Relaxed structures from a DFT study of Sn on S's site in free-standing monolayer 2H-MoS2

They can include metastable forms and reference structures, such as a clean host or a free molecule. Learned potentials proposed many of the starting structures, and made any amorphous part.

A slab (Mo36S71Sn, charge +2), relaxed in r2SCAN+rVV10:
108
Lattice="19.0338 0 0 -9.5169 16.4837 0 0 0 19" pbc="T T F"
S 0.008 1.836 7.367
S 3.174 1.862 7.429
S 15.845 1.852 7.432
S -1.603 4.57 7.425
S 1.614 4.565 7.428
S 7.941 15.543 7.432
S -7.946 15.558 7.425
S 6.345 1.843 7.488
S 9.517 1.84 7.499
S 12.689 1.849 7.495
S 4.77 4.585 7.488
S 7.934 4.584 7.502
S 11.1 4.584 7.505
S 14.264 4.582 7.494
S -3.181 7.317 7.49
S 0.003 7.322 7.473
S 3.183 7.32 7.488
S 6.351 7.326 7.502
S 9.517 7.326 7.508
S 12.684 7.326 7.504
S -4.765 10.069 7.499
S -1.59 10.069 7.488
S 1.591 10.07 7.487
S 4.766 10.069 7.498
S 7.934 10.068 7.505
S 11.101 10.069 7.504
S -6.356 12.817 7.491
S -3.178 12.819 7.488
S 0 12.821 7.488
S 3.178 12.817 7.489
S 6.359 12.811 7.494
S 9.514 12.809 7.494
S -4.76 15.572 7.474
S -1.587 15.574 7.488
S 1.586 15.574 7.489
S 4.754 15.565 7.476
Mo -0.009 0.051 8.927
Mo -1.546 2.713 8.928
Mo 3.136 0.027 8.994
Mo 6.336 0.009 9.038
Mo 9.516 0.004 9.049
Mo 12.697 0.008 9.042
Mo 15.889 0.016 8.995
Mo 1.553 2.729 8.95
Mo 4.743 2.752 9.038
Mo 14.287 2.756 9.048
Mo 0.006 5.449 8.994
Mo 3.169 5.479 9.038
Mo 15.87 5.473 9.038
Mo -1.585 8.227 9.038
Mo 1.589 8.229 9.038
Mo -3.175 10.987 9.048
Mo 0 10.984 9.042
Mo 3.176 10.986 9.048
Mo -4.771 13.744 9.038
Mo -1.59 13.739 9.043
Mo 1.591 13.739 9.043
Mo 4.769 13.738 9.041
Mo 7.944 13.742 9.047
Mo 11.089 13.755 9.038
Mo 7.926 2.751 9.056
Mo 11.104 2.752 9.06
Mo 6.346 5.495 9.058
Mo 9.516 5.496 9.065
Mo 12.687 5.496 9.063
Mo 4.76 8.236 9.055
Mo 7.932 8.24 9.065
Mo 11.103 8.241 9.065
Mo 14.276 8.235 9.057
Mo 6.349 10.987 9.06
Mo 9.518 10.986 9.063
Mo 12.684 10.993 9.057
S 3.093 1.834 10.547
S -1.534 4.498 10.546
S 1.549 4.509 10.547
S -7.975 15.654 10.546
S 6.327 1.831 10.6
S 9.513 1.83 10.612
S 12.7 1.833 10.603
S 15.943 1.815 10.565
S 4.751 4.574 10.602
S 7.927 4.577 10.619
S 11.103 4.578 10.622
S 14.283 4.582 10.605
S -3.159 7.307 10.6
S 0.004 7.284 10.573
S 3.164 7.311 10.599
S 6.341 7.324 10.619
S 9.517 7.326 10.625
S 12.693 7.327 10.62
S -4.756 10.074 10.611
S -1.584 10.062 10.597
S 1.584 10.063 10.598
S 4.755 10.07 10.611
S 7.93 10.073 10.622
S 11.106 10.075 10.621
S -6.355 12.841 10.6
S -3.181 12.828 10.598
S 0 12.82 10.597
S 3.178 12.824 10.599
S 6.351 12.829 10.603
S 9.523 12.826 10.605
S -4.793 15.592 10.574
S -1.596 15.571 10.598
S 1.592 15.571 10.6
S 4.784 15.582 10.578
S 7.958 15.646 10.565
Sn -0.524 1.524 11.633

A slab (Mo36S71Sn, charge +2), relaxed in r2SCAN+rVV10:
108
Lattice="19.0338 0 0 -9.5169 16.4837 0 0 0 19" pbc="T T F"
S 0.01 1.827 7.362
S 15.842 1.843 7.417
S 3.17 1.86 7.429
S -1.605 4.59 7.416
S 1.615 4.568 7.43
S 7.955 15.55 7.43
S -7.955 15.557 7.429
S 6.343 1.844 7.485
S 9.517 1.841 7.495
S 12.69 1.847 7.489
S 4.767 4.586 7.49
S 7.932 4.585 7.5
S 11.099 4.585 7.5
S 14.264 4.586 7.487
S -3.185 7.319 7.488
S 0.006 7.328 7.473
S 3.185 7.318 7.491
S 6.35 7.327 7.502
S 9.515 7.327 7.504
S 12.682 7.328 7.5
S -4.766 10.07 7.494
S -1.589 10.069 7.485
S 1.593 10.071 7.486
S 4.767 10.069 7.497
S 7.933 10.069 7.501
S 11.099 10.07 7.5
S -6.355 12.817 7.484
S -3.177 12.819 7.483
S 0.002 12.821 7.484
S 3.179 12.817 7.486
S 6.359 12.815 7.491
S 9.515 12.811 7.49
S -4.762 15.571 7.469
S -1.586 15.574 7.484
S 1.589 15.574 7.485
S 4.76 15.563 7.473
Mo -0.006 0.049 8.947
Mo -1.547 2.725 8.894
Mo 1.541 2.73 8.947
Mo 3.135 0.023 8.991
Mo 6.334 0.008 9.034
Mo 9.518 0.005 9.044
Mo 12.702 0.008 9.037
Mo 15.9 0.011 8.993
Mo 4.74 2.751 9.036
Mo 14.292 2.757 9.038
Mo 0.01 5.456 8.992
Mo 3.168 5.477 9.044
Mo 15.862 5.476 9.037
Mo -1.586 8.229 9.036
Mo 1.591 8.233 9.038
Mo -3.175 10.988 9.043
Mo 0.001 10.984 9.039
Mo 3.177 10.987 9.047
Mo -4.77 13.743 9.033
Mo -1.589 13.739 9.038
Mo 1.592 13.739 9.04
Mo 4.77 13.738 9.039
Mo 7.945 13.749 9.044
Mo 11.092 13.751 9.035
Mo 7.926 2.751 9.052
Mo 11.106 2.752 9.055
Mo 6.345 5.496 9.058
Mo 9.516 5.497 9.061
Mo 12.686 5.497 9.058
Mo 4.761 8.237 9.056
Mo 7.931 8.242 9.063
Mo 11.101 8.243 9.061
Mo 14.273 8.238 9.054
Mo 6.351 10.99 9.056
Mo 9.517 10.989 9.057
Mo 12.684 10.993 9.052
S 3.088 1.832 10.543
S 15.955 1.817 10.546
S -1.527 4.508 10.546
S -7.972 15.642 10.543
S 6.325 1.83 10.597
S 9.515 1.83 10.607
S 12.706 1.834 10.597
S 1.539 4.507 10.557
S 4.753 4.571 10.602
S 7.928 4.576 10.616
S 11.102 4.578 10.617
S 14.278 4.579 10.601
S -3.165 7.312 10.596
S 0.005 7.292 10.573
S 3.165 7.313 10.601
S 6.343 7.325 10.618
S 9.517 7.327 10.621
S 12.69 7.329 10.616
S -4.758 10.077 10.606
S -1.584 10.064 10.594
S 1.585 10.067 10.597
S 4.758 10.074 10.61
S 7.931 10.077 10.618
S 11.105 10.078 10.615
S -6.352 12.839 10.596
S -3.18 12.828 10.593
S 0 12.821 10.593
S 3.178 12.826 10.597
S 6.353 12.834 10.601
S 9.522 12.83 10.602
S -4.794 15.589 10.57
S -1.596 15.571 10.593
S 1.596 15.572 10.595
S 4.792 15.582 10.573
S 7.971 15.645 10.557
Sn -0.518 2.135 11.638

A slab (Mo36S71Sn, charge +2, net moment 2 μB), relaxed in r2SCAN+rVV10:
108
Lattice="19.0338 0 0 -9.5169 16.4837 0 0 0 19" pbc="T T F"
S -0.008 1.827 7.46
S 15.851 1.839 7.51
S 3.166 1.853 7.518
S -1.603 4.602 7.487
S 1.602 4.561 7.519
S -3.18 7.333 7.55
S 0.007 7.333 7.545
S -6.342 12.809 7.55
S -7.919 15.541 7.487
S -4.747 15.569 7.544
S 7.934 15.555 7.512
S 6.338 1.845 7.574
S 9.515 1.84 7.582
S 12.692 1.843 7.571
S 4.757 4.577 7.58
S 7.925 4.58 7.588
S 11.096 4.58 7.58
S 14.264 4.581 7.557
S 3.181 7.312 7.575
S 6.343 7.32 7.589
S 9.51 7.322 7.585
S 12.682 7.325 7.57
S -4.76 10.072 7.561
S -1.582 10.077 7.558
S 1.598 10.073 7.569
S 4.766 10.067 7.584
S 7.929 10.067 7.582
S 11.099 10.067 7.571
S -3.166 12.821 7.557
S 0.009 12.825 7.568
S 3.183 12.821 7.574
S 6.358 12.817 7.573
S 9.513 12.809 7.559
S -1.58 15.576 7.568
S 1.592 15.576 7.574
S 4.763 15.57 7.563
Mo 0.044 0.016 9.004
Mo 1.524 2.708 9.033
Mo -1.555 2.776 9.003
Mo 3.149 0.005 9.068
Mo 6.339 0.004 9.115
Mo 9.521 0.004 9.129
Mo 12.702 0.009 9.122
Mo 15.893 0.018 9.083
Mo 4.733 2.745 9.125
Mo 7.923 2.749 9.138
Mo 11.107 2.751 9.135
Mo 14.295 2.756 9.11
Mo -3.17 5.493 9.094
Mo -0.007 5.469 9.069
Mo 3.158 5.472 9.126
Mo 6.338 5.49 9.144
Mo 9.514 5.493 9.141
Mo 12.689 5.497 9.126
Mo -4.758 8.241 9.116
Mo -1.586 8.237 9.103
Mo 1.587 8.233 9.117
Mo 4.757 8.233 9.14
Mo 7.929 8.24 9.142
Mo 11.101 8.241 9.131
Mo -6.345 10.989 9.117
Mo -3.172 10.989 9.112
Mo 0.005 10.987 9.117
Mo 3.179 10.989 9.13
Mo 6.351 10.991 9.137
Mo 9.519 10.987 9.127
Mo -7.93 13.739 9.094
Mo -4.761 13.737 9.103
Mo -1.585 13.74 9.116
Mo 1.595 13.741 9.125
Mo 4.774 13.743 9.123
Mo 7.949 13.75 9.112
S 3.077 1.809 10.631
S 15.957 1.842 10.63
S -1.557 4.547 10.627
S 1.52 4.503 10.631
S -0.004 7.297 10.646
S -7.94 15.609 10.627
S -4.783 15.578 10.645
S 7.989 15.649 10.63
S 6.322 1.825 10.679
S 9.518 1.831 10.687
S 12.714 1.838 10.676
S 4.739 4.566 10.687
S 7.926 4.575 10.697
S 11.109 4.58 10.689
S 14.29 4.583 10.664
S -3.164 7.317 10.659
S 3.156 7.308 10.68
S 6.34 7.323 10.697
S 9.519 7.327 10.693
S 12.696 7.328 10.679
S -4.755 10.075 10.669
S -1.585 10.066 10.663
S 1.584 10.066 10.674
S 4.759 10.073 10.688
S 7.936 10.077 10.69
S 11.109 10.077 10.68
S -6.347 12.831 10.659
S -3.177 12.824 10.663
S 0.001 12.821 10.671
S 3.184 12.828 10.679
S 6.364 12.839 10.677
S 9.529 12.831 10.665
S -1.593 15.569 10.673
S 1.598 15.574 10.678
S 4.793 15.588 10.659
Sn -0.206 1.715 11.54

A slab (Mo36S71Sn, net moment 2 μB), relaxed in r2SCAN+rVV10:
108
Lattice="19.0338 0 0 -9.5169 16.4837 0 0 0 19" pbc="T T F"
S 0.002 1.831 7.551
S 3.188 1.829 7.565
S 6.348 1.834 7.606
S 9.516 1.833 7.611
S 12.686 1.834 7.601
S 15.848 1.83 7.559
S -1.591 4.593 7.559
S 1.593 4.591 7.563
S 4.762 4.579 7.606
S 7.931 4.579 7.613
S 11.102 4.579 7.61
S 14.273 4.581 7.6
S -3.176 7.328 7.601
S 0.001 7.333 7.595
S 3.177 7.326 7.604
S 6.346 7.325 7.613
S 9.517 7.326 7.614
S 12.688 7.327 7.61
S -4.76 10.073 7.61
S -1.587 10.075 7.604
S 1.589 10.074 7.604
S 4.761 10.072 7.611
S 7.932 10.072 7.612
S 11.103 10.073 7.612
S -6.345 12.817 7.606
S -3.171 12.819 7.606
S 0 12.82 7.606
S 3.173 12.818 7.605
S 6.347 12.817 7.604
S 9.518 12.818 7.605
S -7.921 15.556 7.566
S -4.752 15.564 7.6
S -1.584 15.568 7.607
S 1.584 15.568 7.605
S 4.754 15.563 7.595
S 7.925 15.557 7.563
Mo 0.001 0.01 9.083
Mo 3.163 0.006 9.137
Mo 15.873 0.006 9.132
Mo -1.579 2.744 9.079
Mo 1.579 2.742 9.083
Mo 14.284 2.746 9.147
Mo -3.167 5.489 9.147
Mo 0 5.482 9.132
Mo 6.344 0.001 9.16
Mo 9.518 -0.001 9.164
Mo 12.691 0.001 9.156
Mo 4.751 2.745 9.153
Mo 7.929 2.746 9.167
Mo 11.106 2.747 9.164
Mo 3.167 5.488 9.152
Mo 6.344 5.493 9.167
Mo 9.517 5.494 9.168
Mo 12.691 5.494 9.163
Mo -4.757 8.24 9.164
Mo -1.586 8.24 9.155
Mo 1.587 8.24 9.156
Mo 4.758 8.24 9.167
Mo 7.931 8.242 9.169
Mo 11.104 8.242 9.168
Mo -6.345 10.991 9.167
Mo -3.172 10.988 9.163
Mo 0.001 10.988 9.161
Mo 3.173 10.989 9.163
Mo 6.346 10.991 9.166
Mo 9.517 10.991 9.167
Mo -7.933 13.744 9.153
Mo -4.759 13.737 9.16
Mo -1.586 13.736 9.162
Mo 1.588 13.736 9.161
Mo 4.761 13.737 9.157
Mo 7.934 13.744 9.152
S 3.121 1.827 10.69
S 6.333 1.83 10.717
S 9.519 1.83 10.721
S 12.703 1.831 10.712
S 15.912 1.828 10.685
S -1.558 4.537 10.684
S 1.556 4.537 10.688
S 4.749 4.574 10.712
S 7.93 4.577 10.724
S 11.107 4.577 10.721
S 14.286 4.573 10.707
S -3.165 7.315 10.711
S 0 7.311 10.7
S 3.165 7.316 10.714
S 6.342 7.325 10.724
S 9.518 7.325 10.724
S 12.693 7.324 10.721
S -4.756 10.073 10.72
S -1.584 10.068 10.715
S 1.586 10.069 10.716
S 4.758 10.074 10.721
S 7.931 10.076 10.724
S 11.104 10.075 10.723
S -6.349 12.831 10.716
S -3.174 12.822 10.718
S 0.001 12.82 10.717
S 3.176 12.823 10.716
S 6.35 12.832 10.714
S 9.517 12.832 10.712
S -7.952 15.615 10.69
S -4.77 15.575 10.705
S -1.588 15.568 10.718
S 1.591 15.568 10.716
S 4.772 15.575 10.7
S 7.952 15.616 10.687
Sn -0.004 1.834 11.449

A slab (Mo36S71Sn), relaxed in r2SCAN+rVV10:
108
Lattice="19.0338 0 0 -9.5169 16.4837 0 0 0 19" pbc="T T F"
S -0.018 1.842 7.539
S 3.197 1.837 7.544
S -7.922 15.545 7.544
S 6.354 1.835 7.596
S 9.513 1.833 7.605
S 12.673 1.832 7.595
S 15.825 1.829 7.559
S -1.601 4.612 7.559
S 1.579 4.55 7.592
S 4.749 4.582 7.621
S 7.919 4.586 7.619
S 11.086 4.586 7.607
S 14.253 4.592 7.585
S -3.181 7.34 7.595
S 0.006 7.324 7.608
S 3.173 7.305 7.635
S 6.336 7.328 7.637
S 9.502 7.335 7.625
S 12.675 7.338 7.607
S -4.761 10.076 7.604
S -1.577 10.071 7.606
S 1.599 10.064 7.626
S 4.766 10.07 7.642
S 7.925 10.08 7.637
S 11.091 10.081 7.618
S -6.343 12.811 7.595
S -3.158 12.81 7.594
S 0.016 12.812 7.61
S 3.187 12.815 7.626
S 6.364 12.832 7.635
S 9.509 12.828 7.621
S -4.73 15.552 7.57
S -1.57 15.562 7.594
S 1.593 15.562 7.606
S 4.763 15.565 7.607
S 7.952 15.589 7.592
Mo 15.864 0.036 9.142
Mo 0.101 0.056 9.084
Mo 1.589 2.633 9.084
Mo 14.262 2.758 9.134
Mo 17.416 2.765 9.079
Mo -0.029 5.474 9.142
Mo 15.846 5.501 9.134
Mo -4.749 13.731 9.142
Mo -6.334 16.478 9.107
Mo -3.162 16.479 9.142
Mo 12.692 0.004 9.158
Mo 4.754 2.733 9.151
Mo 7.928 2.745 9.164
Mo 11.097 2.75 9.159
Mo 3.153 5.459 9.178
Mo 6.335 5.489 9.184
Mo 9.507 5.498 9.174
Mo 12.677 5.502 9.156
Mo -1.588 8.238 9.158
Mo 1.583 8.228 9.179
Mo 4.752 8.232 9.196
Mo 7.924 8.246 9.191
Mo 11.096 8.249 9.173
Mo 14.27 8.247 9.159
Mo -6.344 10.993 9.163
Mo -3.168 10.986 9.158
Mo 0.005 10.983 9.17
Mo 3.177 10.987 9.188
Mo 6.35 11 9.196
Mo 9.517 11.001 9.183
Mo -7.92 13.748 9.15
Mo -1.578 13.732 9.154
Mo 1.594 13.735 9.17
Mo 4.769 13.747 9.179
Mo 7.952 13.772 9.177
Mo 0.005 16.482 9.158
S 3.148 1.78 10.691
S 6.339 1.817 10.708
S 9.516 1.828 10.716
S 12.693 1.839 10.708
S 15.877 1.856 10.689
S 1.518 4.457 10.677
S -1.599 4.553 10.689
S 4.744 4.552 10.727
S 7.926 4.57 10.73
S 11.101 4.579 10.719
S 14.269 4.583 10.697
S -3.176 7.319 10.708
S -0.011 7.3 10.713
S 3.154 7.295 10.739
S 6.34 7.318 10.747
S 9.517 7.327 10.736
S 12.688 7.329 10.719
S -4.756 10.076 10.716
S -1.587 10.066 10.718
S 1.583 10.065 10.734
S 4.759 10.074 10.748
S 7.936 10.083 10.747
S 11.109 10.082 10.73
S -6.335 12.833 10.708
S -3.169 12.821 10.707
S 0.001 12.82 10.72
S 3.178 12.829 10.734
S 9.533 12.848 10.726
S 6.363 12.853 10.739
S -7.899 15.615 10.691
S -4.756 15.567 10.683
S -1.585 15.565 10.707
S 1.592 15.573 10.718
S 4.775 15.591 10.713
S 8.002 15.689 10.677
Sn -0.134 1.907 11.461

A slab (Mo36S71Sn, charge +1, net moment 1 μB), relaxed in r2SCAN+rVV10:
108
Lattice="19.0338 0 0 -9.5169 16.4837 0 0 0 19" pbc="T T F"
S -0.008 1.826 7.473
S 15.85 1.839 7.527
S 3.167 1.853 7.536
S -1.605 4.602 7.502
S 1.603 4.563 7.535
S -7.918 15.539 7.502
S 7.932 15.553 7.527
S 6.338 1.845 7.593
S 9.514 1.839 7.601
S 12.689 1.842 7.589
S 4.758 4.578 7.599
S 7.925 4.58 7.607
S 11.094 4.579 7.598
S 14.262 4.582 7.574
S -3.181 7.335 7.565
S 0.007 7.336 7.561
S 3.181 7.314 7.593
S 6.343 7.319 7.607
S 9.509 7.321 7.602
S 12.68 7.325 7.586
S -4.76 10.072 7.576
S -1.582 10.078 7.572
S 1.597 10.074 7.584
S 4.764 10.066 7.601
S 7.927 10.064 7.598
S 11.098 10.065 7.586
S -6.341 12.808 7.565
S -3.165 12.821 7.572
S 0.009 12.825 7.583
S 3.181 12.82 7.591
S 6.354 12.815 7.589
S 9.513 12.806 7.574
S -4.746 15.568 7.561
S -1.58 15.576 7.585
S 1.591 15.575 7.591
S 4.761 15.568 7.58
Mo 0.043 0.013 9.019
Mo 1.522 2.712 9.048
Mo -1.553 2.776 9.019
Mo 3.149 0.004 9.086
Mo 6.339 0.003 9.135
Mo 9.519 0.004 9.149
Mo 12.701 0.008 9.141
Mo 15.893 0.017 9.1
Mo 4.732 2.745 9.144
Mo 14.293 2.756 9.128
Mo -3.17 5.494 9.11
Mo -0.008 5.471 9.086
Mo 3.157 5.473 9.144
Mo 12.687 5.496 9.144
Mo -4.759 8.241 9.133
Mo -1.587 8.239 9.12
Mo 1.587 8.235 9.134
Mo 11.101 8.24 9.149
Mo -6.345 10.988 9.133
Mo -3.171 10.989 9.129
Mo 0.004 10.988 9.135
Mo 3.177 10.989 9.149
Mo 9.518 10.986 9.144
Mo -7.929 13.737 9.11
Mo -4.761 13.736 9.12
Mo -1.585 13.739 9.135
Mo 1.594 13.74 9.144
Mo 4.772 13.742 9.141
Mo 7.948 13.747 9.128
Mo 7.923 2.748 9.159
Mo 11.107 2.75 9.155
Mo 6.338 5.49 9.164
Mo 9.513 5.493 9.161
Mo 4.756 8.234 9.159
Mo 7.928 8.239 9.161
Mo 6.35 10.99 9.155
S 3.075 1.81 10.649
S 15.957 1.842 10.646
S -1.558 4.549 10.644
S 1.519 4.506 10.649
S -7.942 15.606 10.643
S 7.988 15.645 10.646
S 6.321 1.824 10.701
S 9.518 1.83 10.71
S 12.713 1.837 10.697
S 4.739 4.567 10.708
S 7.926 4.575 10.72
S 11.109 4.58 10.711
S 14.289 4.584 10.683
S -3.166 7.318 10.678
S -0.005 7.299 10.664
S 3.155 7.309 10.701
S 6.34 7.323 10.72
S 9.52 7.327 10.715
S 12.695 7.328 10.699
S -4.755 10.075 10.688
S -1.586 10.067 10.683
S 1.583 10.067 10.695
S 4.758 10.074 10.71
S 7.935 10.077 10.711
S 11.109 10.076 10.7
S -6.347 12.829 10.678
S -3.177 12.823 10.683
S 0.001 12.82 10.693
S 3.182 12.827 10.7
S 6.363 12.838 10.697
S 9.529 12.829 10.683
S -4.784 15.576 10.665
S -1.593 15.568 10.695
S 1.597 15.572 10.7
S 4.792 15.587 10.679
Sn -0.186 1.717 11.527

A slab (Mo36S71Sn, charge +1, net moment 3 μB), relaxed in r2SCAN+rVV10:
108
Lattice="19.0338 0 0 -9.5169 16.4837 0 0 0 19" pbc="T T F"
S 0.003 1.831 7.542
S 15.846 1.829 7.546
S -1.591 4.595 7.545
S 1.594 4.593 7.55
S 3.19 1.829 7.553
S 6.348 1.834 7.592
S 9.516 1.833 7.595
S 12.686 1.833 7.586
S 4.762 4.579 7.592
S 7.93 4.578 7.597
S 11.102 4.579 7.593
S 14.273 4.58 7.585
S -3.175 7.328 7.585
S 0.002 7.335 7.581
S 3.178 7.327 7.59
S 6.346 7.325 7.598
S 9.517 7.326 7.597
S 12.688 7.327 7.593
S -4.76 10.073 7.594
S -1.586 10.076 7.589
S 1.589 10.075 7.59
S 4.761 10.072 7.596
S 7.932 10.073 7.597
S 11.103 10.074 7.596
S -6.345 12.818 7.591
S -3.171 12.819 7.591
S 0.001 12.82 7.591
S 3.173 12.818 7.59
S 6.347 12.817 7.59
S 9.518 12.818 7.592
S -7.919 15.556 7.553
S -4.75 15.564 7.586
S -1.584 15.568 7.592
S 1.584 15.567 7.59
S 4.753 15.562 7.582
S 7.924 15.555 7.55
Mo 0.001 0.01 9.066
Mo 3.164 0.006 9.121
Mo 6.345 0.001 9.144
Mo 9.518 -0.001 9.147
Mo 12.691 0.001 9.139
Mo 15.873 0.006 9.115
Mo -1.579 2.744 9.06
Mo 1.58 2.743 9.066
Mo 4.752 2.746 9.139
Mo 11.106 2.746 9.147
Mo 14.284 2.746 9.13
Mo -3.166 5.489 9.13
Mo 0 5.484 9.115
Mo 3.167 5.488 9.137
Mo 9.518 5.494 9.15
Mo 12.691 5.493 9.144
Mo -4.756 8.24 9.146
Mo -1.586 8.24 9.138
Mo 1.588 8.24 9.141
Mo 11.104 8.242 9.149
Mo -6.345 10.991 9.149
Mo -3.171 10.988 9.146
Mo 0.001 10.988 9.144
Mo 3.173 10.989 9.147
Mo 9.518 10.991 9.149
Mo -7.932 13.744 9.137
Mo -4.759 13.737 9.143
Mo -1.586 13.736 9.146
Mo 1.588 13.736 9.145
Mo 4.761 13.736 9.141
Mo 7.934 13.745 9.136
Mo 7.929 2.746 9.151
Mo 6.344 5.493 9.151
Mo 4.758 8.24 9.151
Mo 7.931 8.242 9.151
Mo 6.347 10.991 9.15
S 3.12 1.828 10.673
S 6.334 1.83 10.699
S 9.52 1.83 10.702
S 12.703 1.831 10.693
S 15.915 1.829 10.666
S -1.557 4.535 10.665
S 1.555 4.535 10.67
S 4.75 4.575 10.695
S 7.931 4.577 10.705
S 11.107 4.577 10.701
S 14.285 4.574 10.687
S -3.165 7.315 10.692
S 0 7.311 10.681
S 3.165 7.316 10.697
S 6.344 7.325 10.705
S 9.519 7.326 10.705
S 12.693 7.324 10.701
S -4.756 10.072 10.7
S -1.584 10.069 10.697
S 1.586 10.069 10.698
S 4.758 10.074 10.703
S 7.932 10.075 10.705
S 11.104 10.075 10.704
S -6.349 12.83 10.698
S -3.173 12.821 10.699
S 0.001 12.82 10.699
S 3.176 12.823 10.698
S 6.351 12.832 10.697
S 9.518 12.831 10.694
S -7.953 15.617 10.672
S -4.77 15.575 10.686
S -1.588 15.568 10.7
S 1.591 15.568 10.698
S 4.773 15.576 10.682
S 7.954 15.618 10.669
Sn -0.008 1.837 11.458

A slab (Mo36S71Sn, charge +2), relaxed in HSE06:
108
Lattice="18.902 0 0 -9.451 16.3696 0 0 0 19" pbc="T T F"
S 0.009 1.814 7.357
S 3.146 1.847 7.421
S 15.736 1.832 7.412
S 1.604 4.532 7.423
S -1.594 4.554 7.412
S -7.903 15.45 7.421
S 7.903 15.442 7.423
S 6.299 1.83 7.473
S 9.451 1.827 7.482
S 12.604 1.834 7.479
S 4.733 4.554 7.48
S 7.878 4.553 7.488
S 11.023 4.552 7.489
S 14.167 4.553 7.48
S -3.162 7.266 7.48
S 0.006 7.275 7.463
S 3.163 7.265 7.481
S 6.306 7.275 7.491
S 9.45 7.276 7.494
S 12.596 7.276 7.49
S -4.732 9.999 7.483
S -1.578 9.998 7.473
S 1.583 9.999 7.474
S 4.735 9.998 7.486
S 7.879 9.999 7.491
S 11.023 10 7.489
S -6.311 12.728 7.474
S -3.154 12.729 7.471
S 0.002 12.73 7.472
S 3.157 12.727 7.474
S 6.316 12.726 7.481
S 9.449 12.723 7.48
S -4.729 15.462 7.457
S -1.574 15.465 7.47
S 1.579 15.465 7.472
S 4.728 15.454 7.462
Mo -0.006 0.047 8.933
Mo -1.535 2.705 8.885
Mo 1.531 2.709 8.933
Mo 3.114 0.021 8.973
Mo 6.291 0.007 9.013
Mo 9.452 0.003 9.023
Mo 12.614 0.007 9.017
Mo 15.79 0.011 8.976
Mo 4.709 2.731 9.016
Mo 7.871 2.731 9.032
Mo 11.029 2.732 9.035
Mo 14.193 2.737 9.022
Mo 0.01 5.418 8.977
Mo 3.147 5.438 9.027
Mo 15.752 5.437 9.023
Mo 6.301 5.456 9.038
Mo 9.45 5.457 9.042
Mo 12.599 5.458 9.04
Mo -1.575 8.17 9.018
Mo 1.58 8.174 9.02
Mo 4.728 8.179 9.037
Mo 7.877 8.185 9.044
Mo 11.025 8.185 9.042
Mo 14.175 8.18 9.036
Mo -3.153 10.91 9.023
Mo 0.002 10.907 9.019
Mo 3.155 10.91 9.027
Mo 6.307 10.914 9.037
Mo 9.452 10.913 9.039
Mo 12.597 10.916 9.032
Mo -4.736 13.647 9.013
Mo -1.578 13.643 9.017
Mo 1.581 13.643 9.019
Mo 4.737 13.642 9.019
Mo 7.89 13.654 9.026
Mo 11.015 13.655 9.017
S 3.072 1.816 10.519
S 15.84 1.801 10.524
S -1.515 4.478 10.524
S 1.53 4.477 10.535
S 0.006 7.242 10.547
S -7.913 15.53 10.519
S -4.758 15.48 10.542
S 4.757 15.472 10.546
S 7.913 15.535 10.534
S 6.283 1.816 10.568
S 9.449 1.816 10.578
S 12.616 1.819 10.571
S 4.722 4.538 10.577
S 7.874 4.543 10.588
S 11.025 4.545 10.589
S 14.177 4.546 10.578
S -3.143 7.262 10.571
S 3.144 7.262 10.575
S 6.3 7.273 10.591
S 9.451 7.275 10.593
S 12.602 7.277 10.59
S -4.724 10.007 10.579
S -1.573 9.994 10.567
S 1.575 9.997 10.569
S 4.725 10.004 10.582
S 7.877 10.006 10.591
S 11.029 10.008 10.588
S -6.307 12.749 10.569
S -3.157 12.739 10.564
S 0 12.732 10.564
S 3.156 12.736 10.569
S 6.309 12.744 10.575
S 9.457 12.74 10.577
S -1.584 15.463 10.564
S 1.584 15.463 10.566
Sn -0.509 2.109 11.643
